Relaxed point defects in SnS (Cmcm)

Each is one defect in a periodic cell, named by the atoms that it adds and removes. Nearby atoms may have rearranged, and its site needn't be the most stable one. Unless it was free, the lattice is the bulk crystal's, which may come from another functional.

One interstitial C atom (CS24Sn24, charge +2), loosely relaxed in r2SCAN+rVV10:
49
Lattice="0 -11.5654 0 -6.0932 -5.7827 8.126 -6.0932 -5.7827 -8.126" pbc="T T T"
Sn -6.094 -16.44 -7.609
S -6.276 -13.127 -6.913
C -6.695 -14.699 -6.489
S -7.888 -15.129 -5.336
Sn -5.872 -7.17 -5.146
S -4.125 -3.961 -5.063
S -6.198 -9.748 -5.043
Sn -8.081 -12.608 -4.708
Sn -4.361 -10.172 -3.072
Sn -2.371 -4.423 -3.123
S -8.151 -19.052 -2.968
S -6.126 -13.258 -3
Sn -8.35 -9.994 -3.034
S -4.01 -7.609 -3.035
Sn -6.275 -15.834 -2.93
Sn -1.876 -7.251 -1.178
S -1.975 -9.816 -1.075
S -4.159 -3.955 -1.082
S -8.156 -15.511 -0.956
Sn -3.84 -12.946 -1.017
S -6.131 -9.704 -0.997
Sn -5.825 -7.137 -0.979
S -10.27 -21.194 -0.892
Sn -9.875 -18.642 -0.938
Sn -7.918 -12.944 -0.919
S -1.973 -13.392 0.924
Sn -4.321 -10.134 0.942
S -8.072 -19.159 1.042
Sn -10.393 -15.971 1.048
Sn -6.375 -15.952 1.004
S -10.203 -13.427 1.003
S -6.05 -13.387 1.035
S -4.038 -7.578 0.981
Sn -2.283 -4.371 1.011
Sn -8.365 -10.153 1.072
S -8.164 -15.531 3.037
Sn -7.875 -12.972 3.044
Sn -3.862 -12.961 3.043
S -6.14 -9.77 3.023
Sn -5.801 -7.215 3.019
Sn -9.853 -18.754 3.091
S -4.071 -3.939 3.069
Sn -6.319 -15.963 4.925
S -6.074 -13.379 5.014
S -3.971 -7.769 5.016
S -8.105 -19.217 5.066
Sn -4.431 -10.301 5.078
S -6.118 -10.035 7.127
Sn -5.939 -7.484 7.062

One interstitial C atom (CS24Sn24, charge +4), relaxed in r2SCAN+rVV10:
49
Lattice="0 -11.5654 0 -6.0932 -5.7827 8.126 -6.0932 -5.7827 -8.126" pbc="T T T"
Sn -6.414 -16.006 -7.098
S -6.097 -13.362 -7.1
S -8.175 -15.501 -5.085
Sn -7.973 -12.922 -5.055
S -6.101 -9.843 -5.033
Sn -5.562 -7.262 -4.985
S -4.062 -3.887 -5.01
Sn -6.371 -15.88 -3.122
S -6.082 -13.239 -3.124
Sn -8.548 -10.219 -3.107
Sn -4.701 -10.52 -2.954
S -3.899 -8.044 -3.024
S -8.038 -7.671 -3.036
Sn -2.361 -4.094 -3.029
Sn -9.831 -18.66 -1.169
Sn -5.669 -7.225 -1.177
Sn -1.791 -7.176 -1.22
Sn -7.844 -12.936 -1.08
S -10.23 -21.217 -1.007
S -8.106 -15.497 -1.029
S -4.123 -15.359 -0.983
S -6.191 -9.748 -0.945
S -2.019 -9.722 -0.928
Sn -3.839 -12.816 -0.751
Sn -6.219 -15.972 0.803
Sn -8.448 -10.139 0.854
S -8.179 -19.14 1.021
Sn -10.399 -16.007 0.987
S -6.069 -13.371 1.048
S -1.977 -13.343 1.023
S -4.066 -7.621 1.022
Sn -2.294 -4.366 1.048
S -9.983 -13.517 1.116
Sn -4.292 -10.152 1.068
Sn -10.205 -18.838 2.546
S -4.119 -15.444 3.019
Sn -7.481 -12.377 3.019
Sn -5.838 -7.223 2.992
Sn -3.634 -12.896 3.085
S -6.11 -9.897 3.098
S -8.275 -16.249 3.265
C -9.121 -17.551 4.07
S -6.08 -13.41 5.02
S -8.235 -18.662 5.12
Sn -4.274 -10.159 5.11
S -4.028 -7.602 5.077
Sn -6.326 -16 5.214
S -6.073 -9.717 7.168
Sn -5.622 -7.167 7.267

One interstitial C atom (CS24Sn24, atomic moments summing to 1.3 μB), loosely relaxed in r2SCAN+rVV10:
49
Lattice="0 -11.5654 0 -6.0932 -5.7827 8.126 -6.0932 -5.7827 -8.126" pbc="T T T"
S -6.076 -13.33 -7.07
Sn -6.335 -15.893 -7.042
Sn -5.855 -7.178 -5.071
S -8.152 -15.441 -5.028
Sn -3.791 -12.979 -5.01
Sn -7.84 -12.893 -4.997
S -6.046 -9.743 -5.031
S -4.078 -4.01 -5.037
Sn -6.372 -15.933 -3.071
Sn -4.023 -9.97 -3.111
S -8.103 -19.169 -3.006
S -6.048 -13.379 -2.994
Sn -8.372 -10.145 -2.997
S -4.139 -7.415 -2.925
Sn -3.761 -12.885 -1.053
Sn -9.952 -18.788 -0.993
S -8.095 -15.518 -1.02
Sn -7.852 -12.975 -0.984
S -4.054 -3.877 -1.021
S -10.135 -9.795 -0.903
S -6.121 -9.743 -0.938
S -2.077 -9.656 -0.898
Sn -5.927 -7.208 -0.94
Sn -1.812 -7.095 -0.876
Sn -6.156 -15.94 0.739
Sn -10.543 -15.99 0.942
Sn -4.357 -10.116 1.024
S -10.052 -13.455 1.118
S -2.033 -13.33 1.059
Sn -8.351 -10.222 1.077
S -4.062 -7.556 1.055
Sn -2.307 -4.295 1.05
S -6.142 -13.44 1.175
S -8.066 -7.686 1.18
S -8.194 -16.336 2.453
Sn -5.931 -7.138 3.049
Sn -7.969 -13.045 3.119
Sn -3.85 -12.961 3.072
S -4.098 -3.963 3.114
S -6.13 -9.716 3.153
C -8.178 -15.199 3.702
S -8.09 -19.144 5.092
Sn -6.476 -15.761 5.132
Sn -8.35 -10.182 5.056
Sn -4.359 -10.129 5.107
S -4 -7.569 5.152
S -5.994 -13.254 5.268
S -6.198 -9.59 7.072
Sn -5.731 -7.049 7.096

One interstitial C atom (CS24Sn24, charge -2), loosely relaxed in r2SCAN+rVV10:
49
Lattice="0 -11.5654 0 -6.0932 -5.7827 8.126 -6.0932 -5.7827 -8.126" pbc="T T T"
Sn -6.256 -15.959 -7.1
C -6.724 -13.836 -7.096
S -5.408 -12.694 -7.103
Sn -7.917 -13.149 -5.314
S -4.15 -15.406 -5.166
S -6.192 -9.75 -5.212
Sn -5.919 -7.168 -5.059
S -8.364 -15.688 -4.926
S -6.114 -13.421 -3.181
Sn -8.421 -10.295 -3.164
S -8.025 -7.762 -3.169
Sn -6.38 -15.952 -3.058
S -4.092 -7.611 -3.129
Sn -4.247 -10.18 -2.996
Sn -2.351 -4.496 -2.97
Sn -7.87 -12.968 -1.083
S -2.263 -9.907 -1.15
Sn -9.841 -18.65 -1.034
S -8.11 -15.523 -1.046
Sn -3.826 -13.027 -1.019
S -6.139 -9.787 -1.04
Sn -5.879 -7.246 -1.025
S -4.126 -4 -1.025
S -10.26 -21.206 -0.904
Sn -1.832 -7.366 -0.748
Sn -6.341 -15.967 1.016
Sn -10.442 -15.773 1.014
S -6.094 -13.43 1.02
S -2.116 -13.387 1.022
S -10.162 -13.205 1.027
Sn -4.417 -10.278 1.022
Sn -8.447 -10.154 1.013
S -4.141 -7.724 1.018
S -7.974 -7.612 1.016
Sn -2.114 -4.408 1.014
Sn -9.828 -18.632 3.065
S -8.108 -15.531 3.088
Sn -7.873 -12.978 3.134
Sn -3.829 -13.031 3.081
S -6.142 -9.786 3.085
Sn -5.875 -7.245 3.084
S -4.122 -4.005 3.057
Sn -4.258 -10.175 5.041
Sn -6.376 -15.95 5.101
S -6.105 -13.422 5.219
S -8.019 -7.753 5.214
S -4.095 -7.606 5.174
Sn -5.922 -7.162 7.113
S -6.189 -9.741 7.256

One interstitial C atom (CS24Sn24, charge -1, atomic moments summing to 0.7 μB), loosely relaxed in r2SCAN+rVV10:
49
Lattice="0 -11.5654 0 -6.0932 -5.7827 8.126 -6.0932 -5.7827 -8.126" pbc="T T T"
S -6.07 -13.339 -7.066
Sn -6.311 -15.902 -7.042
Sn -5.841 -7.201 -5.084
S -8.153 -15.446 -5.021
Sn -3.781 -12.964 -5.012
Sn -7.844 -12.9 -4.996
S -6.044 -9.758 -5.043
S -4.069 -4.019 -5.039
Sn -6.365 -15.931 -3.072
Sn -3.994 -9.946 -3.118
S -8.101 -19.169 -3.022
S -6.051 -13.38 -2.993
Sn -8.396 -10.144 -3.001
S -4.147 -7.406 -2.919
Sn -3.756 -12.872 -1.055
Sn -9.977 -18.791 -1.016
S -8.098 -15.523 -1.028
S -4.06 -15.411 -0.999
Sn -7.839 -12.982 -0.96
S -10.139 -9.801 -0.898
S -6.112 -9.763 -0.946
S -2.08 -9.663 -0.887
Sn -5.937 -7.224 -0.949
Sn -1.795 -7.102 -0.879
Sn -6.183 -15.982 0.754
Sn -10.527 -16.03 0.938
Sn -4.352 -10.116 1.027
Sn -2.293 -4.261 1.043
S -10.035 -13.481 1.114
S -2.033 -13.291 1.069
Sn -8.325 -10.206 1.082
S -4.068 -7.565 1.051
S -8.063 -19.213 1.189
S -6.148 -13.472 1.173
S -8.238 -16.316 2.457
Sn -5.975 -7.157 3.05
Sn -7.985 -13.011 3.101
Sn -3.859 -12.96 3.073
S -4.092 -3.95 3.106
S -6.133 -9.762 3.155
C -8.18 -15.154 3.706
S -8.092 -19.124 5.077
Sn -6.515 -15.794 5.113
Sn -8.344 -10.18 5.059
Sn -4.37 -10.122 5.122
S -3.991 -7.573 5.151
S -5.975 -13.276 5.294
S -6.208 -9.558 7.075
Sn -5.689 -7.024 7.103

One interstitial C atom (CS24Sn24, charge +1, atomic moments summing to 0.7 μB), relaxed in r2SCAN+rVV10:
49
Lattice="0 -11.5654 0 -6.0932 -5.7827 8.126 -6.0932 -5.7827 -8.126" pbc="T T T"
S -6.058 -13.323 -7.07
Sn -6.348 -15.889 -7.03
Sn -5.87 -7.186 -5.076
S -4.085 -3.956 -5.056
S -8.165 -15.435 -5.035
Sn -3.786 -12.956 -5.01
Sn -7.83 -12.883 -4.989
S -6.049 -9.757 -5.025
Sn -6.389 -15.946 -3.097
Sn -4.074 -9.925 -3.06
S -8.105 -19.169 -2.985
S -6.05 -13.389 -2.996
Sn -8.38 -10.144 -3.011
S -4.115 -7.39 -2.951
Sn -9.94 -18.79 -0.983
S -8.084 -15.505 -1.017
S -4.081 -15.419 -0.985
Sn -7.853 -12.945 -1
Sn -3.748 -12.855 -1.041
S -6.094 -9.76 -0.967
S -10.157 -9.801 -0.914
S -2.079 -9.643 -0.912
Sn -5.918 -7.222 -0.933
Sn -1.8 -7.077 -0.875
Sn -6.124 -15.885 0.699
Sn -10.565 -15.972 0.934
S -10.065 -13.441 1.123
S -2.032 -13.321 1.051
Sn -8.377 -10.243 1.07
Sn -4.366 -10.115 1.054
S -8.055 -7.71 1.138
S -4.079 -7.546 1.06
Sn -2.284 -4.297 1.069
S -6.15 -13.409 1.177
S -8.172 -16.36 2.447
Sn -7.963 -13.061 3.132
Sn -3.859 -12.973 3.081
Sn -5.903 -7.142 3.089
S -4.097 -3.979 3.096
S -6.134 -9.72 3.154
C -8.149 -15.25 3.682
Sn -8.36 -10.214 5.017
S -8.101 -19.202 5.098
Sn -4.368 -10.148 5.102
S -3.995 -7.58 5.148
Sn -6.454 -15.779 5.185
S -6.022 -13.264 5.251
S -6.191 -9.609 7.079
Sn -5.712 -7.063 7.118

One interstitial C atom (CS24Sn24, charge +3, atomic moments summing to 0.7 μB), loosely relaxed in r2SCAN+rVV10:
49
Lattice="0 -11.5654 0 -6.0932 -5.7827 8.126 -6.0932 -5.7827 -8.126" pbc="T T T"
Sn -6.42 -15.986 -7.107
S -6.1 -13.351 -7.125
S -8.165 -15.505 -5.086
S -6.112 -9.796 -5.082
Sn -7.968 -12.938 -5.045
Sn -5.604 -7.222 -5.011
S -4.078 -3.915 -4.99
Sn -6.35 -15.893 -3.115
S -6.083 -13.282 -3.114
Sn -8.488 -10.218 -3.106
Sn -4.608 -10.446 -2.968
S -3.924 -7.876 -3.03
S -8.023 -7.671 -3.036
Sn -2.388 -4.119 -3.017
Sn -9.827 -18.676 -1.161
Sn -1.8 -7.165 -1.212
Sn -7.818 -12.955 -1.069
Sn -5.704 -7.186 -1.134
S -10.201 -21.237 -1.029
S -8.11 -15.506 -1.024
S -4.145 -15.39 -0.986
S -2.027 -9.724 -0.964
Sn -3.868 -12.837 -0.765
S -6.251 -9.698 -0.837
Sn -6.269 -16.01 0.84
Sn -8.377 -10.134 0.808
S -8.177 -19.133 1.012
Sn -10.419 -16.001 1.014
S -1.982 -13.361 1.023
S -4.047 -7.619 1.031
S -9.976 -13.509 1.119
S -6.08 -13.403 1.077
Sn -4.323 -10.151 1.055
Sn -2.291 -4.379 1.05
Sn -10.2 -18.866 2.549
Sn -7.538 -12.375 3.007
Sn -5.84 -7.241 2.997
S -4.096 -3.894 3.045
Sn -3.643 -12.904 3.079
S -6.108 -9.897 3.114
S -8.244 -16.264 3.228
C -9.094 -17.58 4.043
S -6.101 -13.403 5.011
S -8.211 -18.704 5.098
Sn -4.272 -10.17 5.123
S -4.024 -7.613 5.079
Sn -6.318 -15.988 5.189
S -6.067 -9.707 7.172
Sn -5.617 -7.162 7.261
